Relaxed structures from a DFT study of these cases:
- ZrCl4 adsorbed on a full inhibitor layer of (dimethylamino)trimethylsilane (bound by SiMe3(NMe2) + H* → SiC3H9* + C2H7N; 2.8 per nm²) on amorphous SiO2 with 4.1 OH per nm²
- the reaction O-H* + ZrCl4 → O-ZrCl3* + HCl at a full inhibitor layer of (dimethylamino)trimethylsilane (bound by SiMe3(NMe2) + H* → SiC3H9* + C2H7N; 2.8 per nm²) on amorphous SiO2 with 4.1 OH per nm²
- the reaction O-[C3H9Si]* + ZrCl4 → O-ZrCl3* + [C3H9Si]Cl at a full inhibitor layer of (dimethylamino)trimethylsilane (bound by SiMe3(NMe2) + H* → SiC3H9* + C2H7N; 2.8 per nm²) on amorphous SiO2 with 4.1 OH per nm²
- ZrCl4 adsorbed on a full inhibitor layer of (dimethylamino)trimethylsilane (bound by SiMe3(NMe2) + H* → SiC3H9* + C2H7N; 2.8 per nm²), less one molecule per cell, on amorphous SiO2 with 4.1 OH per nm²
- the reaction O-H* + ZrCl4 → O-ZrCl3* + HCl at a full inhibitor layer of (dimethylamino)trimethylsilane (bound by SiMe3(NMe2) + H* → SiC3H9* + C2H7N; 2.8 per nm²), less one molecule per cell, on amorphous SiO2 with 4.1 OH per nm²
- the reaction O-[C3H9Si]* + ZrCl4 → O-ZrCl3* + [C3H9Si]Cl at a full inhibitor layer of (dimethylamino)trimethylsilane (bound by SiMe3(NMe2) + H* → SiC3H9* + C2H7N; 2.8 per nm²), less one molecule per cell, on amorphous SiO2 with 4.1 OH per nm²

They can include metastable forms and reference structures, such as a clean host or a free molecule. Learned potentials proposed many of the starting structures, and made any amorphous part.

A slab (C12Cl4H44O60Si33Zr), relaxed in r2SCAN+rVV10 with the first 34 atoms held:
154
Lattice="12.0481 0 0 -0.1842 12.0409 0 0 0 30" pbc="T T F"
H 6.495 8.504 6
H 1.397 2.37 6.221
H 5.891 4.253 6.189
H 11.44 11.547 6.235
O 0.269 11.591 6.618
O 0.771 2.226 6.933
O 8.161 3.645 7.092
H 10.633 4.226 7.212
Si 6.606 3.958 7.436
Si 6.571 8.685 7.449
Si 0.771 0.764 7.654
O 7.192 10.182 7.744
H 2.94 4.14 7.884
Si 9.444 3.98 8.027
O 5.941 2.668 8.148
O 7.549 7.546 8.092
O 5.076 8.57 8.086
O 2.237 0.405 8.21
O 6.488 5.182 8.481
O 9.145 0.083 8.704
O 11.695 0.874 8.784
O 9.067 5.368 8.81
O 3.884 10.753 8.875
O 9.703 2.679 8.951
Si 7.654 6.183 8.968
Si 7.948 10.878 9.001
Si 3.326 0.06 9.346
Si 10.2 1.178 9.301
Si 4.285 9.267 9.312
O 8.806 9.659 9.647
O 2.968 8.441 9.835
O 6.863 11.426 10.101
O 5.329 9.28 10.562
O 2.308 11.819 10.685
Si 3.008 4.298 9.328
O 3.025 5.895 9.452
O 4.472 1.161 9.662
Si 5.357 2.517 9.658
O 4.373 3.741 9.99
O 1.794 3.602 10.148
O 7.3 6.455 10.517
Si 2.853 7.017 10.57
O 6.547 2.642 10.759
O 10.339 1.1 10.91
Si 9.212 9.492 11.214
O 1.41 6.765 11.271
O 10.682 10.052 11.508
O 11.747 3.258 11.581
O 4.142 7.029 11.574
Si 1.316 3.315 11.674
O 9.021 7.973 11.703
Si 7.109 11.481 11.717
O 9.048 3.179 11.767
Si 10.456 2.361 11.939
Si 7.688 7.083 11.941
Si 4.979 8.393 11.91
Si 7.6 2.467 11.973
Si 2.007 0.293 12.132
O 7.895 0.882 12.075
O 8.192 10.369 12.096
O 1.988 1.924 12.208
O 0.325 11.834 12.402
O 6.42 7.964 12.522
O 1.744 4.569 12.64
Si 1.192 6.107 12.748
Si 11.382 10.646 12.842
O 5.901 11.229 12.771
O 4.007 9.243 12.872
O 8.004 5.97 13.051
O 2.778 11.62 13.232
O 10.691 1.857 13.448
O 7.054 2.881 13.442
O 11.745 6.069 13.372
O 0.177 9.381 13.398
O 1.948 7.212 13.684
Si 3.364 10.277 13.935
O 10.321 11.317 13.892
Si 1.134 8.474 14.349
Si 5.912 11.342 14.411
Si 10.191 0.765 14.532
Si 8.343 6.193 14.634
H 6.652 7.634 14.704
O 6.06 0.861 14.804
O 8.638 1.154 14.831
Si 7.236 1.966 14.785
H 4.176 3.234 14.77
H 4.896 4.85 14.824
O 9.744 7.008 14.755
O 2.272 9.505 14.841
H 1.85 1.056 14.929
Si 11.269 6.5 14.89
O 4.521 10.725 14.955
O 7.115 10.554 15.126
O 7.136 7.056 15.305
C 4.439 4.064 15.431
O 8.619 4.836 15.422
O 0.131 7.771 15.405
H 1.326 2.556 15.686
H 7.935 4.209 15.719
H 3.508 4.464 15.844
O 10.939 0.879 15.943
C 1.63 1.525 15.889
O 11.471 5.287 15.911
H 0.041 10.294 16.015
O 6.983 2.911 16.073
H 9.258 8.652 16.258
H 9.926 10.275 16.33
H 2.562 1.549 16.456
Si 7.534 10.351 16.73
Si 0.293 0.61 16.798
Si 5.575 3.516 16.797
C 9.207 9.598 16.791
Cl 3.492 7.343 16.922
C 0.412 10.819 16.893
H 1.478 10.614 16.987
H 5.274 9.632 17.116
H 6.355 8.205 17.249
H 4.613 1.276 17.274
H 10.203 2.882 17.287
H 6.539 5.746 17.309
H 8.477 0.599 17.359
C 6.221 9.252 17.515
H 6.733 0.424 17.596
Si 11.32 5.099 17.561
H 1.432 3.874 17.675
C 7.507 11.952 17.673
C 4.802 2.189 17.841
H 9.085 4.143 17.796
H 9.519 9.434 17.825
H -0.091 10.389 17.762
C 10.092 3.752 17.935
C 6.134 4.911 17.883
H 1.63 5.598 17.993
H 9.658 6.875 17.975
H 11.296 7.546 18.027
H 3.844 2.545 18.232
C 0.99 4.734 18.183
C 10.683 6.685 18.302
H 5.284 5.281 18.461
C 0.109 1.185 18.555
H 6.891 4.573 18.595
H 6.3 9.396 18.597
H 5.429 1.935 18.699
H 0.145 2.262 18.691
H 7.666 11.724 18.732
Zr 3.722 8.602 18.892
Cl 3.623 10.955 18.914
H 11.222 0.815 18.984
H 10.185 3.419 18.972
H 0.929 0.742 19.131
H 1.003 4.539 19.258
H 10.674 6.615 19.393
Cl 1.655 8.155 19.866
Cl 5.158 7.659 20.479

A slab (C12Cl4H44O60Si33Zr), relaxed in r2SCAN+rVV10 with the first 34 atoms held:
154
Lattice="12.0481 0 0 -0.1842 12.0409 0 0 0 30" pbc="T T F"
H 6.495 8.504 6
H 1.397 2.37 6.221
H 5.891 4.253 6.189
H 11.44 11.547 6.235
O 0.269 11.591 6.618
O 0.771 2.226 6.933
O 8.161 3.645 7.092
H 10.633 4.226 7.212
Si 6.606 3.958 7.436
Si 6.571 8.685 7.449
Si 0.771 0.764 7.654
O 7.192 10.182 7.744
H 2.94 4.14 7.884
Si 9.444 3.98 8.027
O 5.941 2.668 8.148
O 7.549 7.546 8.092
O 5.076 8.57 8.086
O 2.237 0.405 8.21
O 6.488 5.182 8.481
O 9.145 0.083 8.704
O 11.695 0.874 8.784
O 9.067 5.368 8.81
O 3.884 10.753 8.875
O 9.703 2.679 8.951
Si 7.654 6.183 8.968
Si 7.948 10.878 9.001
Si 3.326 0.06 9.346
Si 10.2 1.178 9.301
Si 4.285 9.267 9.312
O 8.806 9.659 9.647
O 2.968 8.441 9.835
O 6.863 11.426 10.101
O 5.329 9.28 10.562
O 2.308 11.819 10.685
Si 3.007 4.298 9.328
O 3.021 5.895 9.454
O 4.472 1.162 9.663
Si 5.357 2.518 9.658
O 4.372 3.742 9.99
O 1.793 3.601 10.149
O 7.299 6.459 10.516
Si 2.852 7.017 10.571
O 6.547 2.644 10.758
O 10.338 1.1 10.91
Si 9.213 9.492 11.213
O 1.411 6.767 11.275
O 10.684 10.051 11.503
O 11.748 3.258 11.582
O 4.143 7.028 11.573
Si 1.316 3.314 11.674
O 9.021 7.973 11.704
Si 7.11 11.48 11.717
O 9.048 3.178 11.77
Si 10.456 2.36 11.94
Si 7.687 7.085 11.941
Si 4.979 8.393 11.91
Si 7.598 2.467 11.973
Si 2.009 0.294 12.132
O 7.893 0.882 12.073
O 8.196 10.371 12.096
O 1.99 1.925 12.21
O 0.327 11.835 12.4
O 6.419 7.964 12.524
O 1.744 4.569 12.64
Si 1.193 6.106 12.751
Si 11.386 10.644 12.836
O 5.903 11.222 12.772
O 4.003 9.242 12.87
O 8.002 5.966 13.046
O 2.781 11.621 13.234
O 10.694 1.854 13.447
O 7.049 2.876 13.443
O 11.746 6.068 13.375
O 0.183 9.379 13.387
O 1.948 7.209 13.691
Si 3.364 10.276 13.936
O 10.324 11.312 13.888
Si 1.133 8.475 14.347
Si 5.915 11.334 14.412
Si 10.192 0.759 14.528
Si 8.345 6.17 14.629
H 6.633 7.585 14.725
O 6.061 0.853 14.805
O 8.638 1.146 14.821
Si 7.236 1.958 14.783
H 4.161 3.205 14.792
H 4.894 4.816 14.837
O 9.739 6.996 14.757
O 2.269 9.507 14.843
Si 11.268 6.502 14.892
H 1.89 1.033 14.974
O 4.525 10.716 14.956
O 7.12 10.548 15.125
O 7.133 7.013 15.318
C 4.434 4.035 15.449
O 8.634 4.803 15.394
O 0.123 7.781 15.402
H 1.288 2.55 15.641
H 7.95 4.189 15.716
O 10.932 0.869 15.941
C 1.619 1.54 15.902
H 3.508 4.443 15.865
O 11.482 5.295 15.918
H 0.074 10.298 16.037
O 6.988 2.897 16.077
H 9.937 10.19 16.229
H 9.228 8.586 16.315
H 2.528 1.622 16.499
Si 7.56 10.351 16.724
Si 0.282 0.618 16.808
Si 5.576 3.482 16.808
C 9.222 9.572 16.773
Cl 3.524 7.356 16.92
C 0.426 10.832 16.917
H 1.494 10.641 17.024
H 6.358 8.225 17.241
H 5.295 9.675 17.168
H 8.551 0.585 17.344
H 4.611 1.236 17.271
H 10.174 2.914 17.303
H 6.545 5.707 17.345
C 6.246 9.269 17.532
H 6.802 0.45 17.57
Si 11.343 5.107 17.569
H 1.426 3.829 17.662
C 7.564 11.957 17.658
C 4.817 2.141 17.846
H 9.086 4.208 17.796
H 9.573 9.48 17.803
H -0.083 10.399 17.781
C 10.082 3.791 17.945
C 6.124 4.871 17.907
H 1.669 5.547 17.979
H 9.724 6.915 18.017
H 11.376 7.553 18.042
C 1.01 4.699 18.174
H 3.87 2.497 18.262
C 10.752 6.703 18.324
H 5.265 5.245 18.468
C 0.07 1.197 18.56
H 6.863 4.527 18.635
H 6.36 9.393 18.612
H 5.46 1.873 18.687
H 0.065 2.275 18.691
H 7.711 11.734 18.72
Zr 3.777 8.554 18.926
H 11.194 0.796 18.984
H 10.158 3.464 18.986
Cl 3.63 10.903 19.013
H 0.901 0.789 19.145
H 1.027 4.503 19.249
H 10.761 6.629 19.415
Cl 1.74 8.027 19.923
Cl 5.254 7.598 20.467

A slab (C12Cl4H44O60Si33Zr), relaxed in r2SCAN+rVV10 with the first 34 atoms held:
154
Lattice="12.0481 0 0 -0.1842 12.0409 0 0 0 30" pbc="T T F"
H 6.495 8.504 6
H 1.397 2.37 6.221
H 5.891 4.253 6.189
H 11.44 11.547 6.235
O 0.269 11.591 6.618
O 0.771 2.226 6.933
O 8.161 3.645 7.092
H 10.633 4.226 7.212
Si 6.606 3.958 7.436
Si 6.571 8.685 7.449
Si 0.771 0.764 7.654
O 7.192 10.182 7.744
H 2.94 4.14 7.884
Si 9.444 3.98 8.027
O 5.941 2.668 8.148
O 7.549 7.546 8.092
O 5.076 8.57 8.086
O 2.237 0.405 8.21
O 6.488 5.182 8.481
O 9.145 0.083 8.704
O 11.695 0.874 8.784
O 9.067 5.368 8.81
O 3.884 10.753 8.875
O 9.703 2.679 8.951
Si 7.654 6.183 8.968
Si 7.948 10.878 9.001
Si 3.326 0.06 9.346
Si 10.2 1.178 9.301
Si 4.285 9.267 9.312
O 8.806 9.659 9.647
O 2.968 8.441 9.835
O 6.863 11.426 10.101
O 5.329 9.28 10.562
O 2.308 11.819 10.685
Si 3.008 4.297 9.329
O 3.021 5.894 9.454
O 4.472 1.161 9.663
Si 5.357 2.517 9.657
O 4.372 3.741 9.991
O 1.793 3.599 10.147
O 7.301 6.458 10.516
Si 2.851 7.017 10.572
O 6.548 2.643 10.756
O 10.339 1.1 10.91
Si 9.213 9.493 11.213
O 1.409 6.768 11.274
O 10.684 10.053 11.503
O 11.747 3.259 11.58
O 4.141 7.028 11.575
Si 1.315 3.314 11.673
O 9.023 7.974 11.704
Si 7.11 11.48 11.717
O 9.047 3.178 11.772
Si 10.456 2.36 11.94
Si 7.689 7.084 11.941
Si 4.98 8.392 11.909
Si 7.598 2.466 11.973
Si 2.01 0.293 12.133
O 7.894 0.881 12.073
O 8.195 10.371 12.095
O 1.989 1.925 12.21
O 0.33 11.83 12.404
O 6.42 7.963 12.524
O 1.744 4.569 12.639
Si 1.192 6.107 12.75
Si 11.383 10.643 12.838
O 5.902 11.223 12.771
O 4.005 9.241 12.871
O 8.005 5.967 13.046
O 2.786 11.622 13.233
O 10.696 1.854 13.448
O 7.045 2.876 13.44
O 11.745 6.069 13.375
O 0.173 9.375 13.393
O 1.948 7.209 13.69
Si 3.364 10.276 13.936
O 10.321 11.313 13.888
Si 1.131 8.473 14.35
Si 5.914 11.335 14.411
Si 10.19 0.761 14.528
Si 8.346 6.169 14.631
H 6.631 7.581 14.722
O 6.059 0.853 14.805
O 8.635 1.15 14.819
Si 7.233 1.96 14.782
H 4.163 3.191 14.786
H 4.872 4.813 14.837
O 9.74 6.992 14.762
O 2.265 9.511 14.84
Si 11.269 6.498 14.894
H 1.887 1.014 14.97
O 4.526 10.712 14.958
O 7.123 10.551 15.123
O 7.134 7.015 15.318
C 4.422 4.024 15.447
O 8.629 4.799 15.393
O 0.126 7.775 15.406
H 1.292 2.533 15.635
H 7.94 4.19 15.716
O 10.928 0.87 15.944
C 1.619 1.523 15.897
H 3.49 4.418 15.862
O 11.484 5.288 15.915
H 0.058 10.29 16.031
O 6.983 2.899 16.075
H 9.925 10.127 16.2
H 9.188 8.543 16.357
H 2.531 1.604 16.492
Si 7.558 10.35 16.722
Si 0.279 0.609 16.806
Si 5.569 3.482 16.806
C 9.207 9.545 16.777
Cl 3.53 7.35 16.895
C 0.407 10.821 16.914
H 1.473 10.622 17.027
H 5.284 9.682 17.139
H 6.344 8.232 17.243
H 8.585 0.569 17.346
H 4.618 1.232 17.279
H 10.196 2.897 17.287
H 6.519 5.716 17.332
C 6.229 9.279 17.522
H 6.833 0.47 17.56
Si 11.351 5.093 17.566
H 1.437 3.821 17.651
C 7.583 11.957 17.655
C 4.818 2.141 17.849
H 9.099 4.179 17.792
H 9.57 9.484 17.806
H -0.109 10.389 17.774
C 10.098 3.768 17.937
C 6.114 4.876 17.899
H 1.679 5.542 17.956
H 9.718 6.885 18.034
H 11.364 7.539 18.042
C 1.023 4.693 18.161
H 3.868 2.493 18.263
C 10.751 6.682 18.329
H 5.259 5.241 18.472
C 0.084 1.19 18.56
H 6.867 4.539 18.616
H 6.327 9.412 18.603
H 5.461 1.88 18.692
H 0.102 2.268 18.691
H 7.718 11.733 18.718
Zr 3.783 8.564 18.893
H 11.201 0.809 18.99
H 10.179 3.431 18.974
Cl 3.625 10.913 18.989
H 0.909 0.765 19.14
H 1.05 4.503 19.237
H 10.772 6.609 19.42
Cl 1.742 8.036 19.886
Cl 5.246 7.61 20.449

A slab (C12H44O60Si33), relaxed in r2SCAN+rVV10 with the first 34 atoms held:
149
Lattice="12.0481 0 0 -0.1842 12.0409 0 0 0 27.5" pbc="T T F"
H 6.495 8.504 6
H 1.397 2.37 6.221
H 5.891 4.253 6.189
H 11.44 11.547 6.235
O 0.269 11.591 6.618
O 0.771 2.226 6.933
O 8.161 3.645 7.092
H 10.633 4.226 7.212
Si 6.606 3.958 7.436
Si 6.571 8.685 7.449
Si 0.771 0.764 7.654
O 7.192 10.182 7.743
H 2.94 4.14 7.884
Si 9.444 3.98 8.027
O 5.941 2.668 8.148
O 7.549 7.546 8.092
O 5.076 8.57 8.086
O 2.237 0.405 8.21
O 6.488 5.182 8.481
O 9.145 0.083 8.704
O 11.695 0.874 8.784
O 9.067 5.368 8.81
O 3.884 10.753 8.875
O 9.703 2.679 8.951
Si 7.654 6.183 8.968
Si 7.948 10.878 9
Si 3.326 0.06 9.347
Si 10.2 1.178 9.301
Si 4.285 9.267 9.312
O 8.806 9.659 9.647
O 2.968 8.441 9.835
O 6.863 11.426 10.101
O 5.329 9.28 10.562
O 2.308 11.819 10.685
Si 3.01 4.299 9.328
O 3.031 5.895 9.453
O 4.472 1.16 9.662
Si 5.357 2.516 9.658
O 4.372 3.739 9.992
O 1.793 3.607 10.148
O 7.298 6.452 10.517
Si 2.855 7.018 10.57
O 6.546 2.641 10.758
O 10.333 1.096 10.91
Si 9.205 9.491 11.217
O 1.41 6.766 11.265
O 10.675 10.048 11.522
O 11.748 3.252 11.577
O 4.14 7.032 11.578
Si 1.315 3.314 11.671
O 9.016 7.97 11.704
Si 7.105 11.483 11.719
O 9.049 3.181 11.758
Si 10.453 2.359 11.936
Si 7.684 7.079 11.943
Si 4.978 8.397 11.913
Si 7.602 2.469 11.971
Si 1.996 0.292 12.126
O 7.892 0.884 12.08
O 8.187 10.37 12.098
O 1.994 1.925 12.205
O 0.302 11.86 12.378
O 6.42 7.965 12.521
O 1.733 4.57 12.641
Si 1.183 6.108 12.74
Si 11.38 10.662 12.842
O 5.893 11.231 12.767
O 4.009 9.243 12.882
O 7.997 5.964 13.053
O 2.736 11.596 13.236
O 10.682 1.864 13.448
O 7.065 2.893 13.441
O 11.731 6.082 13.354
O 0.207 9.415 13.393
O 1.939 7.208 13.683
Si 3.355 10.274 13.945
O 10.33 11.328 13.909
Si 1.136 8.481 14.343
Si 5.901 11.35 14.409
Si 10.189 0.778 14.542
Si 8.327 6.196 14.637
H 1.514 1.234 14.677
H 4.148 3.187 14.669
H 4.889 4.79 14.714
O 9.728 7.015 14.745
H 6.697 7.705 14.734
O 6.057 0.874 14.786
O 8.638 1.168 14.848
Si 7.234 1.974 14.782
Si 11.254 6.517 14.869
O 2.29 9.476 14.87
O 4.501 10.761 14.953
O 7.092 10.558 15.132
C 4.407 4.022 15.325
O 7.117 7.053 15.305
O 8.602 4.849 15.446
O 0.115 7.788 15.387
C 1.646 1.459 15.736
H 7.914 4.224 15.738
H 3.471 4.442 15.705
H 1.568 2.546 15.829
O 10.946 0.912 15.949
O 11.471 5.31 15.896
H 2.659 1.162 16.012
H 0.034 10.279 16.031
O 6.953 2.92 16.068
H 9.823 10.156 16.3
H 9.115 8.552 16.384
Si 0.33 0.618 16.743
Si 5.501 3.488 16.729
C 9.1 9.54 16.837
Si 7.438 10.332 16.762
C 0.368 10.822 16.913
H 5.897 8.389 16.98
H 1.41 10.559 17.1
H 4.616 1.206 17.171
H 10.285 2.924 17.326
H 6.403 5.738 17.259
H 8.579 0.512 17.39
H 6.819 0.533 17.526
Si 11.378 5.156 17.55
C 6.078 9.314 17.528
H 1.546 4.007 17.62
H 5.143 9.875 17.571
C 4.717 2.133 17.738
C 7.522 11.96 17.67
C 5.976 4.908 17.826
H 11.818 10.457 17.751
H 9.168 4.176 17.855
H 1.684 5.745 17.886
H 9.437 9.452 17.873
C 10.183 3.795 17.974
H 9.716 6.925 18.023
H 11.347 7.605 18.02
H 3.716 2.445 18.051
C 1.084 4.861 18.12
C 10.753 6.736 18.311
H 5.093 5.284 18.35
C 0.269 1.274 18.482
H 5.294 1.921 18.64
H 0.299 2.357 18.56
H 6.7 4.593 18.581
H 6.353 9.043 18.551
H 7.594 11.745 18.741
H 1.137 0.875 19.016
H 11.423 0.919 19.001
H 10.303 3.469 19.01
H 1.143 4.693 19.198
H 10.779 6.657 19.402

A slab (C12H44O60Si33), relaxed in r2SCAN+rVV10 with the first 34 atoms held:
149
Lattice="12.0481 0 0 -0.1842 12.0409 0 0 0 27.5" pbc="T T F"
H 6.495 8.504 6
H 1.397 2.37 6.221
H 5.891 4.253 6.189
H 11.44 11.547 6.235
O 0.269 11.591 6.618
O 0.771 2.226 6.933
O 8.161 3.645 7.092
H 10.633 4.226 7.212
Si 6.606 3.958 7.436
Si 6.571 8.685 7.449
Si 0.771 0.764 7.654
O 7.192 10.182 7.743
H 2.94 4.14 7.884
Si 9.444 3.98 8.027
O 5.941 2.668 8.148
O 7.549 7.546 8.092
O 5.076 8.57 8.086
O 2.237 0.405 8.21
O 6.488 5.182 8.481
O 9.145 0.083 8.704
O 11.695 0.874 8.784
O 9.067 5.368 8.81
O 3.884 10.753 8.875
O 9.703 2.679 8.951
Si 7.654 6.183 8.968
Si 7.948 10.878 9
Si 3.326 0.06 9.347
Si 10.2 1.178 9.301
Si 4.285 9.267 9.312
O 8.806 9.659 9.647
O 2.968 8.441 9.835
O 6.863 11.426 10.101
O 5.329 9.28 10.562
O 2.308 11.819 10.685
Si 3.002 4.308 9.333
O 2.99 5.901 9.489
O 4.469 1.167 9.664
Si 5.356 2.522 9.66
O 4.371 3.75 9.985
O 1.79 3.614 10.159
O 7.311 6.462 10.519
Si 2.838 7.033 10.603
O 6.541 2.651 10.769
O 10.343 1.101 10.906
Si 9.228 9.488 11.201
O 1.408 6.796 11.345
O 10.716 10.034 11.419
O 11.754 3.268 11.596
O 4.133 7.045 11.598
Si 1.321 3.335 11.687
O 9.033 7.976 11.713
Si 7.126 11.476 11.714
O 9.057 3.181 11.754
Si 10.463 2.361 11.934
Si 4.985 8.405 11.921
Si 7.611 2.467 11.97
Si 7.7 7.082 11.95
Si 2.014 0.324 12.124
O 7.902 0.882 12.063
O 8.226 10.38 12.086
O 2.018 1.955 12.216
O 0.31 11.907 12.336
O 6.423 7.952 12.531
O 1.742 4.585 12.667
Si 11.427 10.657 12.729
Si 1.199 6.121 12.821
O 5.927 11.203 12.771
O 4.003 9.267 12.873
O 8.044 5.954 13.039
O 0.338 9.439 13.202
O 2.759 11.652 13.246
O 10.699 1.831 13.432
O 7.099 2.865 13.456
O 11.778 6.057 13.518
O 1.951 7.228 13.766
O 10.325 11.251 13.775
Si 3.376 10.317 13.936
Si 1.155 8.568 14.293
Si 5.946 11.315 14.414
Si 10.222 0.678 14.461
H 4.393 3.238 14.593
Si 8.404 6.058 14.629
H 5.103 4.85 14.744
O 6.109 0.839 14.79
O 8.684 1.08 14.815
Si 7.3 1.921 14.779
O 9.728 6.982 14.807
H 6.61 7.352 14.846
O 2.284 9.559 14.867
Si 11.287 6.642 14.983
O 4.533 10.753 14.951
O 7.126 10.499 15.128
H 1.506 2.147 15.162
C 4.602 4.051 15.294
O 8.814 4.665 15.302
O 0.032 8.041 15.319
O 7.133 6.745 15.38
H 3.638 4.429 15.639
H 8.152 4.088 15.724
O 11.04 0.674 15.823
H 0.46 3.357 15.915
C 1.101 2.497 16.118
O 7.072 2.847 16.091
O 11.653 5.689 16.229
H 9.902 10.132 16.337
H 1.682 11.43 16.333
H 2.573 6.037 16.463
H 9.212 8.517 16.498
H 1.949 2.832 16.717
Si 5.624 3.45 16.727
Si 7.474 10.264 16.754
Si 0.156 1.1 16.907
C 9.166 9.535 16.881
H 4.433 1.277 17.005
H 2.236 7.662 17.049
H 6.121 8.189 17.03
C 1.091 11.689 17.212
C 2.151 6.601 17.296
H 8.459 0.506 17.357
H 6.654 5.598 17.411
H 5.173 9.635 17.412
H 6.706 0.388 17.529
C 6.159 9.173 17.498
H 0.52 10.802 17.499
C 4.709 2.114 17.649
Si 0.382 6.115 17.654
C 7.459 11.891 17.663
C 6.125 4.787 17.912
H 11.564 8.429 17.882
H 9.463 9.518 17.933
H 1.791 11.91 18.023
H 3.788 2.542 18.056
H 2.779 6.421 18.172
H 10.535 2.271 18.32
H 0.88 3.8 18.438
H 5.242 5.216 18.394
C 11.273 1.481 18.473
H 5.284 1.731 18.494
C 11.544 7.523 18.486
H 6.366 9.023 18.562
H 6.768 4.379 18.696
H 10.501 7.276 18.694
H 7.572 11.695 18.734
H 10.733 0.577 18.771
C 0.331 4.663 18.809
H 11.352 4.352 19.005
H 11.919 1.772 19.302
H -0.018 7.741 19.441
H 0.776 4.959 19.763

A slab (C12Cl4H44O60Si33Zr), relaxed in r2SCAN+rVV10 with the first 34 atoms held:
154
Lattice="12.0481 0 0 -0.1842 12.0409 0 0 0 30" pbc="T T F"
H 6.495 8.504 6
H 1.397 2.37 6.221
H 5.891 4.253 6.189
H 11.44 11.547 6.235
O 0.269 11.591 6.618
O 0.771 2.226 6.933
O 8.161 3.645 7.092
H 10.633 4.226 7.212
Si 6.606 3.958 7.436
Si 6.571 8.685 7.449
Si 0.771 0.764 7.654
O 7.192 10.182 7.744
H 2.94 4.14 7.884
Si 9.444 3.98 8.027
O 5.941 2.668 8.148
O 7.549 7.546 8.092
O 5.076 8.57 8.086
O 2.237 0.405 8.21
O 6.488 5.182 8.481
O 9.145 0.083 8.704
O 11.695 0.874 8.784
O 9.067 5.368 8.81
O 3.884 10.753 8.875
O 9.703 2.679 8.951
Si 7.654 6.183 8.968
Si 7.948 10.878 9.001
Si 3.326 0.06 9.346
Si 10.2 1.178 9.301
Si 4.285 9.267 9.312
O 8.806 9.659 9.647
O 2.968 8.441 9.835
O 6.863 11.426 10.101
O 5.329 9.28 10.562
O 2.308 11.819 10.685
Si 2.999 4.313 9.334
O 2.995 5.906 9.488
O 4.473 1.166 9.669
Si 5.358 2.525 9.665
O 4.367 3.749 9.985
O 1.783 3.633 10.164
O 7.359 6.437 10.545
Si 2.833 7.033 10.605
O 6.538 2.671 10.787
O 10.331 1.075 10.906
Si 9.259 9.494 11.189
O 1.397 6.794 11.335
O 10.749 10.049 11.364
O 11.76 3.225 11.612
O 4.129 7.044 11.6
Si 1.324 3.339 11.693
O 9.052 7.991 11.728
Si 7.14 11.456 11.711
O 9.08 3.158 11.75
Si 4.968 8.415 11.915
Si 10.473 2.318 11.95
Si 7.624 2.469 11.973
Si 7.697 7.12 11.967
Si 2.033 0.342 12.123
O 7.86 0.878 12.072
O 8.283 10.405 12.08
O 2.054 1.971 12.208
O 0.321 11.945 12.33
O 6.427 8.018 12.479
O 1.705 4.595 12.677
Si 11.46 10.665 12.678
Si 1.154 6.13 12.813
O 3.96 9.273 12.841
O 5.972 11.098 12.777
O 0.405 9.458 13.093
O 7.989 6.106 13.188
O 2.784 11.681 13.25
O 10.697 1.769 13.444
O 7.194 2.879 13.486
O 11.719 6.082 13.491
O 1.903 7.231 13.765
O 10.357 11.195 13.754
Si 3.369 10.319 13.922
H 4.305 2.367 13.984
H 4.912 4.023 14.152
Si 1.122 8.592 14.251
Si 5.981 11.255 14.412
Si 10.243 0.605 14.478
O 6.156 0.79 14.707
C 4.36 3.224 14.654
O 8.685 0.976 14.802
Si 7.345 1.881 14.766
H 3.341 3.584 14.817
Si 8.165 6.454 14.773
O 2.256 9.578 14.838
H 7.354 8.635 14.909
O 4.557 10.705 14.931
H 1.604 1.742 15.04
Si 11.332 6.616 15.013
O 9.734 6.703 15.085
O 7.267 7.73 15.246
O -0.087 8.127 15.212
O 7.165 10.493 15.205
H 0.698 3.091 15.749
O 7.576 5.314 15.728
O 11.041 0.537 15.852
C 1.255 2.18 15.981
H 2.985 6.322 16.04
O 6.867 2.744 16.096
Cl 9.943 3.39 16.083
O -0.022 5.761 16.183
Si 5.13 2.878 16.313
H 9.782 9.72 16.351
H 1.597 11.085 16.421
H 2.142 2.46 16.548
H 4.244 0.555 16.596
H 2.505 7.93 16.592
H 5.015 5.306 16.827
Si 0.219 0.933 16.896
C 2.569 6.879 16.88
Si 7.502 10.441 16.88
H 6.818 7.276 17.064
H 8.944 8.351 17.082
C 9.047 9.433 17.111
C 4.532 1.382 17.244
H 5.439 9.029 17.157
H 9.049 0.439 17.328
Zr 8.15 4.315 17.312
C 4.739 4.376 17.318
C 1 11.429 17.263
H 7.329 0.817 17.45
H 3.644 4.364 17.353
Si 0.92 6.245 17.492
H 0.324 10.616 17.544
C 8.077 0.05 17.627
H 3.285 6.829 17.705
C 5.921 9.856 17.677
H 5.209 10.686 17.672
H 11.585 8.282 17.82
H 5.303 1.04 17.936
H 3.67 1.659 17.855
H 1.551 3.899 18.04
H 9.472 9.698 18.084
H 1.677 11.596 18.105
H 5.084 4.381 18.349
Cl 6.758 6.762 18.27
H 10.976 2.431 18.447
C 11.572 1.522 18.517
C 0.16 7.652 18.458
C 1.163 4.76 18.583
Cl 9.725 5.483 18.651
H 6.083 9.569 18.718
H 7.918 11.935 18.711
H 0.966 8.281 18.847
H 10.951 0.74 18.962
H 0.224 4.461 19.049
H 0.345 1.714 19.213
Cl 7.266 3.091 19.192
H 11.6 7.318 19.297
H 1.872 5.006 19.379
